Relaxed structures: amorphous Si22Sb12Se39Te27

A learned potential made each cell by melting and quenching, and DFT then relaxed it at 0 K.

A cell of the glass, with its volume free (12 Sb, 39 Se, 22 Si and 27 Te atoms), relaxed in r2SCAN+rVV10:
100
Lattice="14.8663 0 0 0 14.8663 0 0 0 14.8663" pbc="T T T"
Sb 8.747 7.467 0.157
Te 9.565 4.741 0.311
Se 13.582 4.813 0.312
Se 5.927 14.429 0.591
Se 1.832 6.802 0.711
Si 4.284 1.094 1.085
Se 3.786 11.466 1.337
Te 11.012 14.72 1.44
Se 14.782 10.211 1.584
Sb 13.665 2.601 1.708
Si 0.329 5.455 1.784
Se 2.413 0.069 1.949
Te 11.117 11.963 2.16
Si 1.007 8.275 2.268
Se 7.693 9.859 2.284
Sb 11.081 5.847 2.468
Se 11.402 8.933 2.516
Se 1.079 3.495 2.649
Te 7.806 2.727 2.651
Te 5.064 2.869 2.732
Sb 8.373 12.31 2.895
Si 3.374 13.081 2.891
Se 14.442 6.893 3.396
Sb 4.332 7.132 3.366
Si 9.404 8.869 3.506
Se 2.636 9.084 3.607
Te 12.009 3.556 3.942
Te 8.67 6.481 3.883
Se 5.296 13.491 4.077
Te 14.006 0.245 4.225
Se 1.745 12.168 4.22
Te 8.232 0.835 4.677
Te 5.999 8.812 4.954
Te 3.072 5.467 5.241
Si 1.046 13.991 5.411
Si 9.645 10.156 5.463
Se 8.124 11.818 5.527
Te 12.006 11.139 5.617
Se 2.729 0.434 6.134
Te 10.144 2.142 6.146
Sb 4.212 13.159 6.428
Te 12.421 6.478 6.536
Te 10.903 13.644 6.5
Si 13.194 14.658 6.587
Te 6.582 4.669 6.871
Te 0.542 3.071 6.971
Sb 9.674 5.888 7.131
Si 4.556 6.085 7.179
Se 14.754 13.035 7.153
Te 4.736 8.598 7.377
Te 9.465 8.894 7.701
Sb 12.336 9.218 8.029
Te 6.108 14.485 7.979
Si 13.689 1.57 8.075
Se 12.088 3.1 8.646
Sb 14.065 4.838 8.709
Se 3.176 5.417 8.916
Te 9.092 1.425 9.571
Se 9.693 5.303 9.695
Te 12.054 11.756 9.7
Sb 7.464 3.968 9.843
Se 14.124 0.389 9.995
Se 1.027 11.213 10.202
Sb 4.532 13.694 10.234
Te 3.175 1.305 10.428
Te 8.09 10.99 10.377
Se 11.658 7.902 10.454
Si 4.132 6.644 10.567
Se 6.419 6.768 10.573
Se 0.464 7.522 10.64
Se 3.882 8.944 10.608
Se 0.599 3.854 10.98
Si 1.747 9.316 11.24
Si 13.844 10.944 11.217
Si 14.211 2.11 11.537
Si 13.528 8.599 11.533
Si 10.364 1.367 11.788
Se 6.515 14.432 11.766
Sb 10.247 9.949 11.986
Se 11.427 14.21 12.131
Si 7.192 12.337 12.292
Te 12.035 3.154 12.38
Se 3.696 5.487 12.456
Se 9.233 7.577 12.522
Se 7.335 3.988 12.704
Si 5.996 5.762 12.658
Si 2.491 0.846 12.819
Se 2.783 13.456 13.184
Se 5.496 11.149 13.278
Se 13.773 11.869 13.333
Se 0.246 1.026 13.361
Se 1.939 9.61 13.499
Se 8.856 1.23 13.55
Se 13.217 8.192 13.757
Si 10.138 14.273 14.016
Se 3.691 2.308 14.129
Si 14.648 9.932 14.21
Te 8.845 12.076 14.228
Si 4.544 12.828 14.529
Te 5.974 7.143 14.728

A cell of the glass, with its volume free (12 Sb, 39 Se, 22 Si and 27 Te atoms), relaxed in r2SCAN+rVV10:
100
Lattice="14.9248 0 0 0 14.9248 0 0 0 14.9248" pbc="T T T"
Te 11.752 0.962 0.405
Se 8.827 3.961 0.502
Se 9.735 12.408 0.672
Te 2.402 14.664 1.082
Te 1.664 9.737 1.519
Se 12.212 9.711 1.527
Se 8.701 7.685 1.706
Si 10.984 7.685 1.745
Te 13.855 3.993 1.822
Sb 14.333 6.762 1.777
Sb 4.337 1.809 1.873
Sb 4.419 9.026 1.927
Si 10.602 14.201 1.892
Te 5.768 11.53 1.953
Si 10.859 11.342 2.441
Te 3.04 5.739 2.925
Te 8.562 0.068 3.107
Se 12.204 13.092 3.111
Se 2.014 13.385 3.277
Se 11.983 6.813 3.541
Te 6.631 4.491 3.633
Se 1.477 2.098 3.911
Te 9.073 10.412 3.907
Te 5.153 0.541 4.21
Sb 0.935 9.653 4.212
Te 0.84 6.713 4.305
Si 2.695 0.252 4.535
Te 10.66 3.601 4.515
Te 4.43 4.924 5.229
Te 3.623 9.399 5.174
Sb 8.698 5.552 5.273
Te 6.921 8.211 5.438
Sb 9.786 1.145 5.471
Te 4.29 12.055 5.594
Sb 10.582 8.922 5.825
Se 12.509 10.707 5.854
Si 1.07 2.036 6.149
Se 13.72 1.972 6.395
Se 7.534 1.844 6.607
Se 2.278 0.204 6.777
Se 13.133 5.565 7.179
Te 7.489 13.12 7.152
Si 7.936 3.987 7.306
Se 1.598 3.849 7.444
Si 7.631 8.88 7.7
Te 0.326 12.351 7.681
Si 14.26 3.683 7.786
Si 13.638 10.485 7.813
Se 9.53 10.061 7.915
Si 5.351 11.974 7.894
Se 0.084 8.665 8.04
Se 5.824 4.33 8.333
Se 4.366 7.954 8.355
Si 5.757 9.784 8.689
Se 10.46 0.106 8.767
Si 13.855 6.901 8.91
Te 9.812 4.049 9.002
Se 8.039 7.157 9.203
Si 5.887 6.451 9.258
Si 8.478 14.004 9.331
Se 12.26 10.862 9.598
Se 4.6 13.366 9.56
Se 13.655 2.974 9.866
Si 9.516 1.794 10.028
Se 11.957 7.163 10.13
Se 0.726 6.215 10.17
Se 7.441 0.868 10.352
Sb 0.441 12.192 10.61
Te 1.503 14.805 10.641
Se 6.288 10.242 10.881
Te 2.516 10.278 10.867
Te 8.987 12.174 11.047
Si 0.089 4.263 11.163
Si 12.265 9.174 11.184
Si 4.514 11.72 11.177
Se 4.854 6.587 11.317
Te 2.441 3.499 11.658
Te 11.45 13.356 11.806
Se 10.63 2.294 11.972
Se 6.97 3.57 12.098
Se 10.472 9.523 12.51
Se 14.012 9.457 12.6
Sb 14.589 0.386 12.712
Si 6.296 5.628 12.77
Se 13.688 4.324 13.009
Se 8.11 7.009 12.998
Se 4.762 12.719 13.186
Sb 9.891 0.253 13.362
Sb 12.274 11.138 13.762
Te 0.068 12.903 13.934
Te 1.782 2.179 14.027
Se 4.618 8.837 14.217
Sb 6.287 10.805 14.23
Si 6.852 3.409 14.378
Si 0.32 4.261 14.69
Se 11.369 6.54 14.712
Se 5.296 5.069 14.768
Te 6.226 1.034 14.87
Se 1.493 6.157 14.892
Si 9.106 6.194 14.892

A cell of the glass, with its volume free (12 Sb, 39 Se, 22 Si and 27 Te atoms), relaxed in r2SCAN+rVV10:
100
Lattice="15.0865 0 0 0 15.0865 0 0 0 15.0865" pbc="T T T"
Te 13.667 14.527 0.037
Se 7.146 4.021 0.36
Se 2.464 5.969 0.428
Si 7.375 1.761 0.761
Si 0.323 6.302 1.17
Se 1.256 11.803 1.209
Te 6.967 11.323 1.253
Si 6.069 8.923 1.498
Sb 13.792 12.142 1.634
Se 5.402 1.108 1.7
Se 9.366 1.359 1.825
Se 10.475 4.877 1.929
Se 0.214 8.146 2.548
Te 10.724 9.778 2.487
Se 14.743 4.697 2.688
Se 7.428 7.542 2.721
Se 4.306 9.136 2.98
Si 9.312 3.282 3.087
Sb 8.514 10.926 3.737
Te 6.972 3.813 3.812
Te 9.82 13.344 3.792
Si 14.636 6.553 4.052
Te 14.517 14.871 4.13
Si 5.758 7.907 4.252
Se 0.2 11.064 4.525
Te 7.827 14.909 4.797
Se 12.564 7.111 4.899
Se 10.341 3.152 5.128
Se 4.803 6.08 5.235
Se 2.219 2.46 5.26
Si 0.69 13.101 5.473
Se 2.913 13.574 5.52
Si 0.138 1.614 5.701
Se 1.078 6.303 5.728
Se 13.717 3.333 5.839
Se 11.888 11.142 5.896
Si 8.271 3.698 5.97
Se 6.653 8.877 6.145
Si 14.073 10.896 6.473
Se 2.977 9.965 6.728
Se 8.4 5.817 6.896
Si 6.293 6.71 6.87
Si 14.981 4.858 7.038
Si 12.926 7.612 7.121
Si 3.542 12.099 7.161
Se 5.796 12.598 7.328
Si 2.077 2.308 7.53
Sb 8.424 14.758 7.533
Te 11.227 14.965 7.531
Se 14.891 12.739 7.554
Se 14.596 9.06 7.695
Se 0.369 0.823 7.832
Si 11.083 10.509 7.944
Te 7.684 2.361 7.996
Se 10.907 8.234 7.979
Se 8.879 11.136 8.012
Se 4.063 1.529 8.202
Se 13.426 5.805 8.417
Se 1.486 4.249 8.577
Sb 4.571 9.323 8.824
Te 5.058 6.56 9.055
Se 3.011 12.604 9.373
Si 5.276 12.916 9.543
Si 11.332 13.78 9.749
Te 12.516 11.524 9.762
Si 8.61 11.441 10.307
Si 3.77 1.369 10.455
Se 10.508 5.998 10.642
Se 2.637 9.451 10.61
Se 9.296 13.576 10.827
Te 5.844 15.042 10.792
Sb 9.904 3.49 10.881
Se 6.381 11.383 10.916
Se 1.78 0.507 11.235
Te 12.59 0.124 11.366
Te 7.266 4.083 11.49
Sb 8.254 6.833 11.621
Te 3.75 3.538 11.723
Te 14.467 3.656 11.673
Te 9.738 9.741 11.697
Te 2.444 7.273 11.93
Te 0.444 12.083 12.197
Si 1.509 2.519 12.412
Te 14.88 9.593 13.124
Sb 12.423 12.947 13.156
Te 10.635 2.971 13.619
Te 7.434 0.411 13.757
Sb 4.697 0.332 14.34
Te 9.333 7.014 14.283
Te 5.626 7.949 14.317
Sb 13.78 3.719 14.402
Sb 1.658 13.52 14.407
Sb 2.846 8.361 14.517
Se 4.241 12.858 14.457
Se 13.912 6.398 14.557
Te 10.055 13.221 14.791
Te 1.32 2.432 14.889
Te 12.805 10.127 14.933
Si 9.327 4.631 15.03
Sb 9.525 10.53 14.965

A cell of the glass, with its volume free (12 Sb, 39 Se, 22 Si and 27 Te atoms), relaxed in r2SCAN+rVV10:
100
Lattice="14.99 0 0 0 14.99 0 0 0 14.99" pbc="T T T"
Si 1.04 8.102 0.057
Te 0.662 13.555 0.142
Se 13.611 4.737 0.278
Se 3.059 9.203 0.315
Se 14.41 9.641 0.529
Se 7.728 1.671 0.765
Si 5.467 1.297 0.964
Te 1.635 6.043 1.42
Te 11.005 1.028 1.495
Se 5.594 6.859 1.749
Si 3.496 7.636 1.958
Te 13.692 1.399 2.182
Se 4.423 2.935 2.15
Se 4.889 14.467 2.186
Sb 11.208 10.741 2.469
Te 9.9 4.15 2.723
Te 5.579 10.908 2.798
Te 9.057 12.57 2.838
Se 12.03 7.098 2.906
Se 8.769 8.128 2.859
Sb 12.993 4.325 2.967
Te 13.328 12.5 3.074
Se 1.749 11.621 3.327
Si 3.951 1.116 3.5
Se 1.746 0.613 3.828
Si 9.913 6.377 3.765
Sb 10.539 14.674 3.933
Sb 6.42 7.874 4.017
Se 3.184 8.185 4.202
Se 14.844 8.717 4.245
Si 3.537 10.47 4.201
Te 0.615 4.753 4.458
Si 14.846 11 4.493
Te 8.103 0.878 4.705
Si 12.684 8.264 4.774
Te 6.994 5.227 5.11
Se 11.231 9.954 5.061
Sb 6.329 12.472 5.182
Se 4.723 1.367 5.584
Te 13.811 1.126 5.932
Se 8.091 10.699 6.012
Te 13.562 3.965 6.14
Si 10.281 6.31 6.138
Sb 2.065 1.642 6.211
Te 4.063 11.316 6.48
Te 10.18 3.813 6.69
Se 12.465 6.991 6.667
Sb 12.044 12.763 6.692
Te 14.61 11.572 6.946
Sb 8.823 0.13 7.317
Se 3.556 4.549 7.346
Si 7.115 6.383 7.334
Se 9.044 7.624 7.524
Se 5.407 7.905 7.525
Te 1.655 8.046 7.766
Te 2.091 14.435 8.018
Si 8.223 11.555 8.109
Se 6.927 13.459 8.087
Te 12.745 0.085 8.257
Si 3.674 6.63 8.279
Se 7.242 1.867 8.371
Si 8.66 3.603 8.691
Te 10.604 11.796 8.967
Se 7.002 5.088 9.208
Si 3.017 3.912 9.502
Se 7.126 10.128 9.522
Te 0.62 3.115 9.733
Si 2.03 1.037 9.946
Te 2.89 11.426 10.029
Se 4.093 2.04 10.229
Se 10.099 3.218 10.423
Sb 1.782 8.899 10.438
Te 13.978 9.478 10.489
Te 3.743 5.983 10.743
Se 12.837 5.785 11.106
Si 6.979 11.117 11.582
Se 9.11 6.613 11.654
Se 5.926 13.134 11.74
Se 1.545 14.549 11.666
Si 9.044 4.372 12.103
Si 13.647 7.62 12.192
Te 8.906 0.312 12.263
Se 9.1 11.195 12.385
Te 12.616 11.743 12.469
Se 6.912 3.725 12.575
Si 11.137 6.165 12.605
Sb 3.945 11.687 12.638
Se 5.623 9.684 12.727
Se 0.702 6.993 13.054
Se 13.446 1.425 13.19
Si 0.547 0.485 13.492
Si 7.197 1.649 13.516
Sb 0.154 11.254 13.526
Se 4.98 1.024 13.735
Se 11.976 7.963 13.724
Se 10.584 4.268 13.782
Sb 8.791 13.128 14.109
Se 1.526 2.225 14.637
Te 11.585 13.063 14.728
Si 14.277 2.636 14.956

A cell of the glass, with its volume free (12 Sb, 39 Se, 22 Si and 27 Te atoms), relaxed in r2SCAN+rVV10:
100
Lattice="14.862 0 0 0 14.862 0 0 0 14.862" pbc="T T T"
Se 10.166 4.955 0.241
Sb 8.313 11.476 0.216
Se 12.044 8.132 0.355
Sb 1.038 0.503 0.49
Si 0.574 9.677 0.487
Se 10.997 1.5 0.98
Si 8.629 6.403 1.074
Se 0.471 6.127 1.234
Se 2.403 2.582 1.43
Si 14.102 8.057 1.386
Si 13.067 2.316 1.649
Se 2.91 13.87 1.642
Se 5.825 1.508 1.696
Te 10.721 11.685 1.682
Se 6.822 5.26 1.934
Si 7.126 14.522 1.903
Se 2.092 10.06 2.16
Te 6.311 12.183 2.21
Si 3.665 1.001 2.443
Se 14.231 0.585 2.538
Se 9.283 7.537 2.977
Te 12.875 4.37 3.098
Te 5.489 8.62 3.347
Se 8.854 0.117 3.356
Se 13.558 8.83 3.482
Te 3.923 4.594 3.584
Si 7.189 6.773 3.577
Si 0.533 10.146 3.863
Se 0.212 12.391 4.071
Se 11.798 13.583 4.516
Se 3.631 0.82 4.736
Te 8.734 11.359 4.857
Te 9.295 3.324 4.953
Sb 12.04 2.532 5.072
Si 3.27 3.047 5.299
Si 8.48 13.88 5.323
Se 0.971 2.731 5.576
Te 4.596 11.767 5.696
Si 13.471 12.59 5.724
Se 6.96 6.092 5.757
Se 14.658 6.435 5.821
Se 1.726 9.687 5.779
Sb 6.406 9.672 5.777
Si 9.045 5.344 6.345
Te 10.836 7.101 6.347
Te 12.837 10.334 6.641
Te 10.535 14.524 6.564
Se 6.847 14.745 6.645
Te 3.595 6.914 6.666
Si 0.085 4.375 6.828
Si 1.262 7.748 6.969
Te 14.018 14.571 7.206
Se 12.807 3.639 7.327
Se 4.327 3.15 7.445
Sb 9.72 10.402 7.491
Si 6.068 12.759 7.485
Te 1.885 14.363 8.013
Si 3.298 5.01 8.274
Sb 0.694 11.332 8.393
Se 8.854 4.94 8.612
Se 7.358 11.282 8.596
Si 10.44 6.591 8.805
Se 1.107 4.663 8.871
Te 11.277 12.009 9.199
Te 0.679 8.55 9.318
Te 4.588 13.465 9.404
Te 3.388 10.869 9.501
Te 12.638 5.876 9.781
Se 9.579 8.312 10.055
Te 4.274 6.204 10.332
Te 9.433 13.706 10.409
Si 0.903 14.415 10.416
Se 14.681 12.367 10.725
Sb 12 0.375 10.768
Se 14.759 1.46 10.779
Te 6.748 0.627 10.916
Sb 11.979 9.165 10.854
Sb 6.089 3.39 11.079
Se 3.692 2.76 11.921
Se 2.58 14.269 12.043
Se 10.993 2.467 12.05
Sb 2.688 11.691 12.217
Si 3.182 4.943 12.252
Se 0.928 5.31 12.352
Te 12.343 6.775 12.402
Te 10.842 10.987 12.715
Sb 9.085 5.474 12.786
Te 5.496 11.789 12.813
Se 12.498 14.299 13.173
Sb 5.569 14.556 13.336
Se 7.055 3.868 13.422
Se 1.527 8.783 13.485
Si 12.062 1.554 13.829
Te 8.056 7.859 13.961
Si 1.62 6.567 14.138
Se 3.805 5.902 14.247
Se 13.869 2.889 14.431
Te 8.284 14.33 14.432
Si 12.047 10.426 14.82
Se 14.13 11.465 14.836

A cell of the glass, with its volume free (12 Sb, 39 Se, 22 Si and 27 Te atoms), relaxed in r2SCAN+rVV10:
100
Lattice="15.003 0 0 0 15.003 0 0 0 15.003" pbc="T T T"
Se 12.021 3.757 0.002
Se 11.242 13.078 0.037
Si 10.586 10.868 0.077
Si 9.757 3.461 0.309
Si 7.804 10.998 0.336
Te 7.448 13.496 0.611
Te 5.668 9.656 0.687
Si 1.876 6.038 1.048
Te 2.191 0.647 1.055
Se 14.863 12.438 1.143
Si 14.796 14.736 1.094
Se 11.358 7.203 1.463
Sb 6.629 5.602 1.574
Te 1.683 8.495 1.558
Se 14.961 5 1.748
Se 9.35 10.399 1.935
Se 9.644 2.547 2.33
Se 3.382 4.952 2.386
Te 3.031 11.817 2.413
Se 13.316 0.714 2.581
Te 7.027 1.188 2.877
Se 7.671 7.415 3.118
Te 13.078 8.286 3.091
Si 1.399 4.682 3.504
Sb 10.03 6.372 3.526
Sb 7.429 3.82 3.784
Si 1.84 8.169 4.064
Se 1.361 2.597 4.348
Sb 4.969 10.991 4.287
Se 12.529 12.37 4.44
Te 8.524 12.718 4.366
Sb 1.116 12.083 4.455
Te 5.057 14.888 4.517
Si 13.088 14.603 4.576
Te 4.266 8.288 4.78
Te 11.04 8.499 5.062
Se 0.36 9.614 5.066
Se 5.088 4.234 5.219
Se 1.202 6.239 5.17
Se 11.148 0.466 5.425
Si 10.664 13.193 5.545
Sb 7.398 14.737 6.036
Te 14.981 14.839 6.293
Sb 14.741 2.693 6.394
Te 3.265 12.129 6.374
Te 7.969 8.678 6.46
Sb 3.517 1.715 7.067
Se 8.426 4.544 7.074
Si 6.142 4.226 7.21
Sb 2.567 9.545 7.662
Si 10.582 12.496 7.796
Se 6.513 13.018 7.807
Si 7.803 6.585 7.903
Se 11.307 10.327 8.06
Se 5.708 2.318 8.391
Te 1.561 3.462 8.36
Se 5.624 6.116 8.437
Si 9.292 9.368 8.537
Te 2.965 14.548 8.787
Si 8.465 12.669 8.932
Te 12.345 13.888 8.907
Te 13.56 7.099 9.03
Se 4.568 10.152 9.197
Se 0.662 10.567 9.242
Te 9.455 7.134 9.696
Se 2.36 7.275 9.865
Se 8.159 10.67 10.002
Si 0.371 8.49 10.082
Te 14.402 0.957 10.703
Te 8.682 14.429 10.703
Si 3.81 8.795 10.864
Sb 2.268 1.142 11.055
Te 11.153 13.386 11.35
Te 10.3 3.039 11.529
Se 4.128 4.112 11.542
Si 13.398 6.688 11.525
Te 5.397 0.346 11.826
Se 14.023 4.519 11.947
Te 5.902 7.935 11.964
Se 14.708 8.41 12.265
Se 5.919 11.849 12.332
Se 13.99 12.154 12.424
Se 2.035 13.895 12.417
Sb 6.382 2.937 12.514
Si 14.819 14.298 12.488
Se 11.437 6.728 12.681
Se 2.833 9.827 12.699
Si 11.922 4.474 12.87
Si 5.061 9.946 13.238
Se 9.024 10.433 13.474
Te 9.219 1.594 13.643
Si 3.443 3.951 13.681
Se 2.641 6.091 13.922
Te 1.406 2.491 14.102
Sb 5.05 13.598 14.07
Se 13.716 0.402 14.213
Si 13.199 12.032 14.572
Se 8.619 5.374 14.838
Se 12.582 9.841 14.755
Se 5.225 3.105 14.866
